Relaxed structures: amorphous SiO2/HfO2 with an oxide layer of 75% Dy and 25% P

Each slab has the added oxide between SiO2 below and HfO2 above. Learned potentials melted, quenched and relaxed it. DFT then relaxed only its middle, for up to 12 steps.

A slab (Dy6Hf24O110P2Si24), relaxed in r2SCAN:
166
Lattice="10.5 0 0 0 10.5 0 0 0 29" pbc="T T F"
O 8.543 4.627 5.04
O 1.223 1.496 5.071
O 0.797 4.043 5.064
O 10.306 6.548 5.062
O 5.775 4.204 5.301
O 3.434 2.932 5.355
O 0.224 9.252 5.4
Si 10.056 5 5.544
Si 1.808 2.898 5.68
Si 1.114 0.074 5.852
Si 7.151 4.893 5.864
O 6.842 6.506 5.896
O 2.092 7.518 5.892
Si 0.482 7.724 5.944
O 2.669 10.062 5.905
O 4.549 8.046 6.202
Si 4.738 3.371 6.258
Si 3.081 8.616 6.54
Si 5.918 7.465 6.833
O 5.706 2.26 7.028
O 0.391 0.531 7.22
O 10.038 4.964 7.175
O 1.788 3.089 7.317
O 7.397 4.171 7.311
O 6.677 8.809 7.315
O 8.363 1.619 7.405
O 4.088 4.281 7.454
O 0.072 7.45 7.519
Si 7.131 2.637 7.795
Si 9.507 0.617 8.028
O 5.611 6.534 8.125
O 2.691 8.867 8.105
O 8.942 9.605 8.133
Si 2.647 4.184 8.19
O 1.87 5.605 8.179
Si 0.286 5.98 8.2
Si 7.537 9.067 8.66
O 7.042 2.635 9.407
O 4.106 10.204 9.41
O 10.004 1.212 9.485
O 6.676 10.213 9.515
O 2.793 3.481 9.608
O 10.027 6.051 9.63
Si 2.775 9.334 9.588
Si 5.851 6.152 9.682
O 8.101 8.001 9.757
O 7.375 5.62 9.902
O 1.346 9.936 9.914
Si 5.328 0.205 10.333
O 4.876 5.011 10.255
Si 8.636 6.551 10.322
Si 0.579 0.679 10.616
O 4.68 1.696 10.576
O 5.585 7.434 10.653
O 3.087 8.233 10.74
Si 3.221 2.472 10.789
Si 7.513 2.763 10.948
O 1.863 1.627 11.072
O 8.909 3.439 11.305
Si 4.498 8.238 11.543
O 7.22 1.325 11.703
O 5.187 9.754 11.686
O 10.242 0.081 11.835
O 6.499 3.73 11.842
Si 5.01 4.391 11.77
O 8.821 6.705 11.929
O 3.712 3.452 11.991
Dy 9.101 9.043 12.609
O 5.1 5.463 12.927
Dy 8.624 4.517 13.104
O 4.194 7.896 13.068
Si 7.16 1.256 13.385
O 7.528 10.148 13.631
O 0.204 4.136 13.795
O 5.636 1.348 13.952
O 8.149 2.405 13.978
O 2.333 2.871 14.238
O 2.374 5.473 14.207
O 10.454 8.692 14.226
Dy 5.324 9.529 14.314
O 3.27 10.311 14.364
P 1.597 4.17 14.505
Dy 2.314 8.45 14.502
Hf 4.439 5.823 14.752
Dy 3.894 1.694 15.346
O 6.452 5.858 15.346
O 10.239 0.612 15.362
O 4.035 7.594 15.534
Dy 9.833 2.655 15.646
O 8.557 4.638 15.626
Si 10.251 9.543 15.651
O 4.379 4.155 15.824
O 1.184 4.115 15.992
O 5.183 10.419 16.229
P 7.344 5.157 16.401
O 8.939 9.037 16.449
O 1.19 9.078 16.383
O 6.627 3.992 17.134
O 7.597 6.177 17.519
O 10.491 2.63 17.71
O 3.178 2.928 17.759
O 3.207 0.435 17.892
Hf 4.675 4.251 17.861
O 0.017 5.545 17.926
O 3.091 5.537 17.924
O 6.956 0.57 18.029
Hf 1.367 4.126 18.111
Hf 5.1 9.866 18.097
Hf 1.728 9.566 18.323
Hf 8.392 9.592 18.293
O 10.326 10.428 18.299
O 3.652 8.467 18.555
O 6.516 8.504 18.573
O 1.349 7.893 19.344
O 5.153 2.888 19.35
Hf 7.086 6.733 19.422
O 8.834 7.961 19.372
Hf 10.248 1.634 19.483
Hf 3.271 1.714 19.499
Hf 10.284 6.554 19.53
Hf 3.154 6.772 19.476
Hf 6.923 1.794 19.607
O 8.577 2.759 19.564
O 5.153 5.826 19.582
O 1.516 2.788 19.729
O 5.014 0.34 19.939
O 1.718 0.252 20.011
O 1.592 5.433 20.022
O 8.515 0.254 20.052
O 8.556 5.52 20.072
O 3.336 1.432 21.639
O 6.841 1.433 21.64
O 10.33 1.436 21.645
O 3.346 6.687 21.645
O 6.84 6.686 21.648
O 10.34 6.688 21.653
O 3.34 4.159 21.83
O 6.84 4.158 21.839
O 10.337 4.162 21.843
O 3.336 9.407 21.838
O 6.84 9.405 21.841
O 10.335 9.408 21.845
Hf 1.586 0.025 22.128
Hf 5.088 0.021 22.122
Hf 8.586 0.025 22.129
Hf 1.591 5.278 22.129
Hf 5.09 5.276 22.127
Hf 8.588 5.277 22.135
Hf 3.338 2.69 23.221
Hf 6.837 2.685 23.226
Hf 10.336 2.689 23.229
Hf 3.339 7.938 23.232
Hf 6.838 7.938 23.235
Hf 10.337 7.941 23.239
O 1.586 1.397 23.596
O 5.089 1.393 23.591
O 8.584 1.394 23.602
O 1.596 6.646 23.604
O 5.089 6.643 23.605
O 8.587 6.645 23.61
O 1.591 3.838 23.651
O 5.085 3.835 23.652
O 8.585 3.837 23.659
O 1.587 9.089 23.659
O 5.087 9.087 23.655
O 8.585 9.089 23.663

A slab (Dy6Hf24O110P2Si24), relaxed in r2SCAN:
166
Lattice="10.5 0 0 0 10.5 0 0 0 30" pbc="T T F"
O 5.078 5.465 5.525
O 4.267 8.167 5.472
O 4.216 2.88 5.6
O 3.462 0.288 5.715
O 9.48 2.924 5.912
O 1.594 2.156 5.994
O 6.843 3.628 5.964
O 1.657 8.867 6.111
Si 5.261 3.991 6.225
Si 5.203 6.975 6.151
Si 3.259 9.254 6.222
O 10.28 0.239 6.347
Si 3.172 1.799 6.271
O 6.788 7.422 6.253
O 8.656 5.58 6.434
Si 0.085 1.847 6.543
Si 8.335 3.964 6.539
O 9.494 8.159 6.483
Si 0.212 9.227 6.834
Si 8.275 7.118 6.915
O 4.516 6.729 7.591
O 4.916 3.97 7.837
O 3.715 9.208 7.792
O 3.427 1.845 7.882
O 0.013 2.103 8.145
O 8.313 3.641 8.119
O 8.092 7.309 8.535
O 0.502 9.185 8.453
Si 3.869 7.798 8.59
Si 4.4 2.756 8.811
Si 9.313 2.744 9.013
O 2.362 7.375 9.018
O 5.733 1.923 9.206
Si 0.96 8.016 9.479
O 10.319 6.893 9.741
O 8.345 1.718 9.783
O 4.727 8.037 9.941
Si 8.712 7.072 9.993
O 3.516 3.14 10.059
O 10.097 3.599 10.212
Si 6.829 1.447 10.27
O 6.797 10.34 10.33
O 8 5.897 10.831
O 8.452 8.417 10.831
O 1.234 8.732 10.888
Si 4.579 8.682 11.404
O 3.962 10.19 11.431
Si 7.392 9.421 11.505
Si 3.277 3.275 11.646
O 6.489 2.001 11.748
Si 0.27 3.682 11.722
O 1.881 4.07 11.711
O 6.016 8.777 12.137
O 4.689 3.877 12.17
O 3.386 7.855 12.261
Si 1.796 8.413 12.347
O 3.007 1.872 12.439
Si 7.436 5.8 12.379
O 10.498 2.325 12.517
O 10.223 4.972 12.586
Si 3.236 0.333 12.739
O 7.373 4.209 12.715
O 5.993 6.362 12.67
O 8.174 10.043 12.75
Si 6.08 3.212 12.763
O 1.812 9.967 12.942
O 0.859 7.349 13.117
O 8.56 6.722 13.292
Dy 9.858 0.634 13.638
Si 10.153 6.234 13.576
O 4.036 0.065 14.124
Dy 4.506 6.584 14.2
O 5.786 2.719 14.261
O 3.681 4.672 14.649
Dy 7.925 8.724 14.704
O 9.998 9.206 14.663
O 3.039 8.224 14.954
O 7.886 0.678 15.097
O 10.375 6.189 15.152
O 5.923 7.992 15.294
Si 3.413 9.751 15.411
O 6.222 5.304 15.553
Hf 4.95 3.784 15.713
Dy 0.975 8.13 15.731
O 10.05 1.462 15.837
O 1.94 10.389 15.778
P 8.665 0.963 16.373
O 8.272 7.249 16.525
O 4.266 9.785 16.747
O 3.565 2.686 16.828
O 4.26 6.219 16.834
Hf 6.37 6.864 16.767
Dy 1.589 1.727 16.852
O 1.72 6.215 16.943
O 8.687 10.09 17.106
O 8.188 1.989 17.412
Dy 9.863 6.079 17.703
P 3.027 6.204 17.704
O 0.441 8.229 17.996
O 0.578 3.811 18.11
O 5.664 3.917 18.133
O 5.774 8.166 18.341
O 3.067 7.568 18.54
O 0.041 0.938 18.553
O 2.738 0.891 18.572
O 5.378 0.896 18.561
O 3.068 4.915 18.576
O 8.479 4.568 18.724
Hf 4.286 9.615 18.723
Hf 4.23 2.58 18.762
Hf 9.56 9.401 18.826
Hf 9.543 2.799 18.887
O 8.591 7.65 19.169
O 0.414 6.113 19.745
Hf 6.773 4.237 19.792
Hf 1.603 4.473 20.03
Hf 1.609 7.78 20.041
Hf 6.841 8.03 20.029
Hf 1.437 0.867 20.116
Hf 6.619 0.918 20.169
O 6.443 6.111 20.203
O 0.404 9.547 20.337
O 8.135 9.919 20.33
O 8.11 2.515 20.385
O 0.365 2.714 20.443
O 2.909 2.741 20.385
O 5.564 2.658 20.413
O 2.919 9.569 20.389
O 5.576 9.674 20.401
O 2.747 6.173 20.688
O 1.768 0.916 22.171
O 7.018 0.913 22.171
O 1.768 4.414 22.173
O 7.016 4.416 22.173
O 1.768 7.915 22.17
O 7.018 7.911 22.17
O 4.296 0.916 22.372
O 9.548 0.912 22.371
O 4.296 4.418 22.371
O 9.546 4.41 22.372
O 4.297 7.916 22.369
O 9.546 7.913 22.369
Hf 3.185 2.666 22.655
Hf 8.435 2.661 22.657
Hf 3.185 6.167 22.656
Hf 8.435 6.162 22.655
Hf 3.185 9.665 22.656
Hf 8.436 9.664 22.655
Hf 0.524 0.911 23.759
Hf 5.771 0.914 23.758
Hf 0.522 4.41 23.758
Hf 5.77 4.415 23.759
Hf 0.521 7.911 23.757
Hf 5.773 7.914 23.757
O 1.819 2.663 24.129
O 7.066 2.663 24.128
O 1.819 6.165 24.129
O 7.07 6.167 24.13
O 1.819 9.663 24.129
O 7.068 9.666 24.127
O 4.625 2.667 24.184
O 9.878 2.661 24.183
O 4.628 6.168 24.183
O 9.879 6.162 24.18
O 4.627 9.664 24.183
O 9.878 9.662 24.182

A slab (Dy6Hf24O110P2Si24), relaxed in r2SCAN:
166
Lattice="10.5 0 0 0 10.5 0 0 0 30" pbc="T T F"
O 6.141 0.869 5.414
O 4.824 8.987 5.534
O 6.362 3.542 5.64
O 5.346 5.989 5.592
O 8.602 1.873 5.7
O 3.577 0.885 6.034
Si 7.016 2.098 6.04
Si 4.957 0.007 6.142
O 0.947 1.643 6.174
O 10.083 3.88 6.163
O 9.335 6.486 6.224
Si 5.143 7.518 6.202
O 1.465 5.712 6.268
Si 9.977 2.309 6.509
Si 5.979 4.816 6.57
Si 10.425 5.354 6.72
O 6.708 7.78 6.682
O 1.809 9.721 6.826
Si 2.174 0.802 6.854
Si 7.979 6.825 7.1
O 3.753 7.246 7.065
O 7.331 5.355 7.289
Si 2.366 6.455 7.419
O 6.782 2.084 7.653
O 5.356 10.391 7.739
O 5.014 4.557 7.85
O 1.222 7.476 7.964
O 9.706 1.882 8.056
Si 1.21 9.049 8.174
O 10.347 5.186 8.335
O 8.545 7.534 8.42
O 10.334 9.829 8.449
Si 6.513 0.741 8.51
O 2.41 1.189 8.451
O 2.702 5.34 8.546
O 7.905 10.429 8.529
Si 9.359 0.531 8.89
Si 4.13 4.897 9.167
O 2.215 9.306 9.429
Si 2.514 0.336 9.857
Si 10.156 5.299 9.945
O 6.209 1.149 10.011
Si 8.376 7.519 9.992
O 4.081 3.604 10.14
O 4.589 6.112 10.187
O 9.329 0.941 10.448
O 8.727 5.983 10.378
O 0.842 6.252 10.539
O 6.929 8.041 10.483
O 9.498 8.492 10.65
O 3.878 0.355 10.692
O 10.181 3.944 10.836
O 1.387 0.778 10.921
Si 5.324 0.766 11.286
Si 10.438 0.9 11.6
Si 4.084 3.35 11.763
Si 4.355 6.32 11.792
Si 6.575 8.478 12.021
O 5.172 2.154 12.123
Si 1.226 6.421 12.104
O 5.971 10 12.08
O 2.824 6.76 12.187
O 2.672 2.932 12.291
Si 9.61 8.633 12.264
O 5.364 7.437 12.409
Si 10.357 3.83 12.485
O 4.582 4.806 12.481
O 10.496 2.187 12.567
O 10.169 10.13 12.591
O 0.257 7.583 12.763
O 8.055 8.418 12.772
O 0.911 5.02 12.858
O 8.948 4.273 13.195
O 6.93 5.659 13.859
Dy 2.103 1.865 14.071
P 8.098 4.826 14.376
O 0.66 3.05 14.819
O 3.913 2.728 14.965
O 7.369 3.597 15.004
Dy 5.297 4.506 14.962
O 7.636 0.72 15.186
O 6.8 8.703 15.218
O 8.883 5.644 15.39
P 7.259 9.957 15.939
O 2.167 1.04 16.328
Dy 7.548 7.063 16.53
O 5.753 5.878 16.633
O 8.547 9.512 16.743
Dy 7.288 2.231 16.835
Dy 0.443 2.533 16.832
Hf 3.668 2.274 16.915
O 6.068 10.418 16.876
O 5.452 3.361 16.953
O 8.959 3.399 17.346
O 2.367 3.662 17.267
O 0.149 0.779 18.523
O 3.977 0.884 18.512
Hf 5.582 4.913 18.489
O 7.602 5.953 18.532
O 0.233 8.609 18.483
O 7.233 8.55 18.595
O 4.039 8.739 18.556
Dy 2.076 9.849 18.577
O 7.556 0.776 18.684
O 3.755 5.961 18.669
O 0.365 5.817 18.785
Hf 9.118 9.767 18.841
O 0.458 3.41 18.887
Hf 5.632 9.858 18.926
Hf 9.162 4.521 19.054
O 4.172 3.506 19.221
O 6.974 3.481 19.194
Hf 2.186 4.583 19.168
Hf 7.355 7.225 20.224
Hf 0.363 7.288 20.15
Hf 3.869 7.343 20.159
O 2.108 8.361 20.244
Hf 0.372 1.919 20.255
Hf 3.739 1.893 20.297
Hf 7.523 1.928 20.301
O 9.079 8.394 20.375
O 2.116 0.586 20.548
O 9.166 3.101 20.525
O 5.68 5.87 20.494
O 5.633 8.488 20.519
O 5.627 0.836 20.603
O 2.114 3.1 20.599
O 9.166 0.551 20.681
O 2.15 5.895 20.739
O 9.054 5.862 20.712
O 0.376 7.005 22.349
O 3.871 7.008 22.349
O 7.379 7.006 22.347
O 0.377 1.756 22.355
O 3.871 1.759 22.353
O 7.379 1.756 22.351
O 0.382 4.478 22.545
O 3.879 4.482 22.544
O 7.381 4.48 22.539
O 0.38 9.729 22.544
O 3.879 9.733 22.543
O 7.38 9.731 22.545
Hf 5.63 0.348 22.835
Hf 9.131 0.347 22.837
Hf 2.129 0.35 22.837
Hf 2.129 5.599 22.836
Hf 5.631 5.598 22.831
Hf 9.132 5.597 22.832
Hf 0.38 3.012 23.938
Hf 3.879 3.015 23.936
Hf 7.381 3.014 23.932
Hf 0.379 8.261 23.934
Hf 3.878 8.264 23.934
Hf 7.38 8.26 23.932
O 2.128 1.723 24.309
O 5.628 1.723 24.303
O 9.13 1.72 24.307
O 2.127 6.972 24.305
O 5.629 6.971 24.299
O 9.129 6.969 24.302
O 2.132 4.165 24.366
O 5.632 4.163 24.359
O 9.129 4.163 24.361
O 2.13 9.414 24.363
O 5.629 9.412 24.362
O 9.13 9.41 24.364

A slab (Dy6Hf24O110P2Si24), relaxed in r2SCAN:
166
Lattice="10.5 0 0 0 10.5 0 0 0 29" pbc="T T F"
O 1.266 4.502 5.023
O 0.423 7.21 5.132
O 9.204 5.132 5.2
O 2.024 1.841 5.349
O 6.231 4.824 5.388
O 1.295 9.807 5.416
O 7.524 7.031 5.457
O 6.347 9.361 5.538
Si 0.225 5.643 5.588
O 9.134 9.117 5.571
O 3.734 3.728 5.732
Si 7.704 5.474 5.795
Si 2.143 3.384 5.852
Si 0.193 8.676 5.856
O 3.873 10.435 5.94
Si 7.675 8.526 6.018
Si 2.305 0.413 6.082
Si 4.957 4.532 6.417
Si 5.14 9.681 6.613
O 4.251 5.845 7.055
O 0.579 5.734 7.182
O 7.866 5.01 7.343
O 1.551 3.405 7.394
O 4.654 8.32 7.352
O 0.396 8.59 7.448
O 5.615 3.677 7.633
O 7.579 8.41 7.644
O 2.048 0.667 7.666
O 5.914 10.472 7.815
O 7.849 2.363 8.083
Si 4.088 7.032 8.142
Si 7.139 3.821 8.163
Si 1.022 4.642 8.306
O 2.556 7.418 8.493
Si 7.001 9.549 8.638
Si 1.189 8.236 8.796
O 8.296 10.46 8.947
Si 2.507 0.291 9.173
O 2.296 4.496 9.349
Si 8.348 1.492 9.4
O 10.326 4.736 9.396
O 4.808 6.631 9.511
O 3.935 10.129 9.505
O 1.455 9.625 9.606
O 7.175 4.488 9.661
O 0.264 7.293 9.777
O 2.622 1.744 9.852
O 9.85 1.698 9.965
O 6.314 9.26 10.062
Si 2.348 3.21 10.386
O 7.336 1.863 10.625
Si 10.431 5.903 10.559
Si 4.923 9.829 10.77
Si 7.425 5.213 11.082
Si 4.92 6.957 11.088
O 8.946 5.811 11.235
O 1.025 3.062 11.292
Si 10.348 1.992 11.505
O 3.359 3.817 11.478
O 6.404 6.423 11.467
O 4.473 8.435 11.479
O 1.186 5.695 11.622
O 4.894 0.461 11.877
Si 7.58 2.526 12.101
O 3.883 6.144 12.056
O 9.167 2.867 12.237
O 6.965 4.065 12.184
Si 2.601 5.112 12.186
O 0.132 0.832 12.549
O 7.223 1.544 13.291
O 2.693 4.784 13.74
Dy 5.176 1.005 13.934
Dy 4.922 5.356 14.084
O 5.644 7.359 14.308
Dy 9.62 1.302 14.434
O 5.402 3.222 14.636
O 0.029 3.329 14.905
O 3.629 8.803 14.882
O 5.963 9.758 14.89
P 5.129 8.521 15.147
O 8.789 7.355 15.193
O 0.592 8.645 15.166
O 8.903 9.871 15.321
P 9.621 8.571 15.615
O 7.844 2.461 15.736
O 7.217 4.896 15.68
O 3.694 0.89 15.808
Si 6.507 3.407 15.8
Dy 2.066 4.31 15.769
O 0.784 0.814 15.94
O 3.934 5.614 15.944
Hf 9.342 4.399 15.984
Hf 2.171 9.855 15.961
O 0.439 5.654 16.092
O 5.302 8.073 16.654
Dy 7.444 6.987 17.046
O 5.776 3.008 17.227
O 9.684 8.299 17.219
O 2.219 8.103 17.425
O 2.305 2.796 17.516
O 9.65 3.096 17.524
O 5.741 0.306 17.785
Hf 4.062 1.467 17.81
Dy 7.594 1.49 17.834
O 9.126 5.652 17.773
Hf 4.007 6.616 17.758
O 2.349 0.164 17.85
O 9.425 0.378 17.908
O 2.262 5.469 17.863
O 5.83 5.772 17.912
Hf 0.56 6.695 17.929
Hf 0.609 1.531 18.021
O 7.482 8.383 18.767
O 4.175 8.223 19.166
Hf 9.284 9.411 19.228
O 4.179 2.975 19.257
O 7.556 3.047 19.273
Hf 2.383 4.028 19.309
Hf 9.258 4.239 19.315
Hf 5.895 4.294 19.267
Hf 2.33 9.259 19.321
Hf 5.817 9.485 19.297
O 0.507 8.2 19.401
O 0.625 2.956 19.526
O 0.657 0.229 19.722
O 4.025 0.251 19.709
O 0.497 5.526 19.665
O 4.024 5.492 19.692
O 7.567 0.187 19.784
O 7.587 5.457 19.84
O 2.322 4.334 21.385
O 5.826 4.326 21.388
O 9.322 4.329 21.385
O 2.317 9.58 21.385
O 5.823 9.576 21.39
O 9.314 9.579 21.388
O 2.322 1.604 21.587
O 5.823 1.601 21.593
O 9.32 1.605 21.589
O 2.32 6.856 21.571
O 5.819 6.85 21.578
O 9.318 6.854 21.575
Hf 0.569 0.49 21.874
Hf 4.07 0.49 21.881
Hf 7.571 0.487 21.882
Hf 0.569 5.739 21.863
Hf 4.068 5.737 21.869
Hf 7.569 5.735 21.869
Hf 2.323 3.076 22.971
Hf 5.824 3.072 22.975
Hf 9.324 3.075 22.973
Hf 2.319 8.32 22.964
Hf 5.821 8.318 22.969
Hf 9.319 8.319 22.967
O 0.571 4.365 23.336
O 4.07 4.363 23.341
O 7.574 4.362 23.343
O 0.565 9.609 23.339
O 4.065 9.608 23.343
O 7.568 9.607 23.349
O 0.574 1.924 23.402
O 4.072 1.924 23.407
O 7.574 1.922 23.41
O 0.57 7.169 23.391
O 4.067 7.168 23.395
O 7.569 7.166 23.395

A slab (Dy6Hf24O110P2Si24), relaxed in r2SCAN:
166
Lattice="10.5 0 0 0 10.5 0 0 0 30" pbc="T T F"
O 4.432 2.27 5.429
O 1.666 3.479 5.546
O 6.175 0.134 5.715
O 7.003 2.709 5.847
O 9.395 3.806 5.774
O 8.606 9.774 6.098
Si 5.783 1.675 6.156
Si 3.135 2.977 6.162
O 7.207 5.324 6.389
O 6.801 7.912 6.371
O 0.163 8.031 6.421
Si 0.353 3.848 6.498
Si 7.929 3.869 6.5
Si 7.053 9.508 6.541
O 0.58 0.2 6.655
O 3.737 4.37 6.727
Si 10.016 9.482 6.838
O 2.503 6.864 6.874
O 0.433 5.36 7.114
O 2.725 1.775 7.168
Si 6.63 6.561 7.276
Si 0.928 6.899 7.327
Si 3.577 5.791 7.473
O 0.365 2.667 7.644
O 5.041 6.431 7.565
Si 1.262 1.297 7.657
O 5.627 1.62 7.791
O 8.175 3.65 8.086
O 6.676 9.743 8.114
O 9.646 9.429 8.406
O 7.392 6.573 8.721
Si 6.426 0.661 8.849
O 2.892 5.455 8.905
O 0.65 7.372 8.883
O 1.536 0.612 9.086
O 7.923 1.244 9.111
Si 8.057 2.852 9.455
Si 10.17 8.425 9.582
O 6.59 3.307 10.046
O 2.668 2.99 10.067
O 5.617 0.329 10.183
Si 7.498 7.083 10.246
Si 3.097 4.557 10.281
Si 1.983 1.497 10.439
O 9.043 7.592 10.396
O 9.161 3.196 10.521
O 4.634 4.779 10.805
O 0.45 9.187 10.793
O 6.635 8.261 10.859
O 3.087 0.43 10.987
Si 6.192 4.472 11.082
O 7.157 5.748 11.11
Si 4.6 0.484 11.438
O 0.866 1.718 11.548
O 2.213 5.207 11.509
O 4.833 2.023 11.949
O 7.517 1.284 12.322
Dy 9.559 2.415 12.384
Si 0.552 8.832 12.352
Dy 7.172 9.495 12.445
O 6.53 3.813 12.58
O 1.221 7.379 12.62
Si 6.226 2.196 12.714
O 5.136 10.079 12.651
Si 2.04 6.004 12.896
O 9.625 9.118 13.104
O 1.617 9.91 13.058
O 9.077 4.263 13.551
O 3.422 6.222 13.714
O 1.134 5.095 13.961
O 5.985 2.152 14.306
O 9.466 6.685 14.338
Si 10.03 5.198 14.427
O 0.403 1.019 14.547
P 1.514 10.313 14.541
O 7.264 8.668 14.607
O 8.746 2.12 14.842
Dy 7.148 3.9 14.982
O 2.791 0.385 15.055
Si 4.239 6.252 15.141
Hf 9.331 8.467 15.117
O 5.457 5.215 15.176
O 0.902 9.166 15.315
O 4.782 7.779 15.364
P 9.672 1.228 15.602
Dy 4.701 1.336 15.775
Si 6.11 8.62 15.786
O 9.068 10.392 15.931
O 10.103 4.676 15.961
O 5.655 10.054 16.312
O 3.124 6.011 16.368
Dy 1.625 4.34 16.538
O 10.317 1.885 16.82
O 3.193 2.68 16.845
O 6.357 2.708 16.803
O 9.849 7.684 16.863
O 6.829 7.826 17.026
O 1.28 5.712 18.395
Dy 3 7.144 18.406
Hf 6.811 2.083 18.531
O 1.44 0.661 18.643
O 8.35 0.657 18.598
O 4.855 1.135 18.616
O 1.226 3.222 18.567
O 8.547 3.16 18.636
O 8.343 5.793 18.598
Hf 10.085 6.991 18.584
Hf 2.957 2.043 18.659
O 5.016 6.272 18.724
Hf 6.871 7.201 18.849
Hf 10.122 1.892 18.897
O 1.046 8.22 19.27
O 8.711 8.201 19.497
O 3.445 9.033 19.505
O 6.343 8.919 19.828
O 3.345 3.595 19.896
O 6.382 3.587 19.855
Hf 8.409 4.515 20.141
Hf 1.334 4.588 20.144
Hf 1.589 9.877 20.125
Hf 4.88 10.262 20.134
Hf 4.88 4.92 20.193
Hf 8.207 9.967 20.163
O 10.136 0.418 20.528
O 10.175 3.305 20.491
O 6.658 0.838 20.642
O 10.156 5.867 20.573
O 3.034 6.025 20.58
O 3.116 0.814 20.666
O 6.711 5.996 20.687
O 1.384 4.804 22.277
O 4.883 4.807 22.275
O 8.393 4.806 22.277
O 1.385 10.055 22.276
O 4.886 10.059 22.276
O 8.393 10.054 22.277
O 1.385 2.083 22.472
O 4.881 2.086 22.469
O 8.382 2.083 22.474
O 1.381 7.333 22.476
O 4.881 7.334 22.472
O 8.379 7.332 22.475
Hf 3.132 0.971 22.759
Hf 6.631 0.973 22.761
Hf 10.133 0.97 22.76
Hf 3.13 6.222 22.761
Hf 6.629 6.221 22.762
Hf 10.13 6.22 22.762
Hf 1.384 3.556 23.861
Hf 4.882 3.557 23.86
Hf 8.385 3.556 23.861
Hf 1.382 8.807 23.862
Hf 4.882 8.807 23.861
Hf 8.382 8.806 23.861
O 3.132 4.852 24.234
O 6.633 4.851 24.231
O 10.134 4.851 24.236
O 3.132 10.102 24.232
O 6.634 10.101 24.231
O 10.134 10.1 24.234
O 3.134 2.411 24.286
O 6.63 2.412 24.285
O 10.134 2.41 24.284
O 3.132 7.662 24.287
O 6.628 7.66 24.289
O 10.129 7.66 24.286
